Relaxed crystal structures

Hg3Te2Se (Imm2), relaxed in r2SCAN:
{"group": "Imm2", "cell": {"a": 4.563, "b": 13.681, "c": 6.426}, "sites": [["Hg", "2a", 0, 0, 0], ["Hg", "4d", 0, 0.3413, 0.0246], ["Te", "4d", 0, 0.166, 0.2644], ["Se", "2b", 0, 0.5, 0.2691]]}
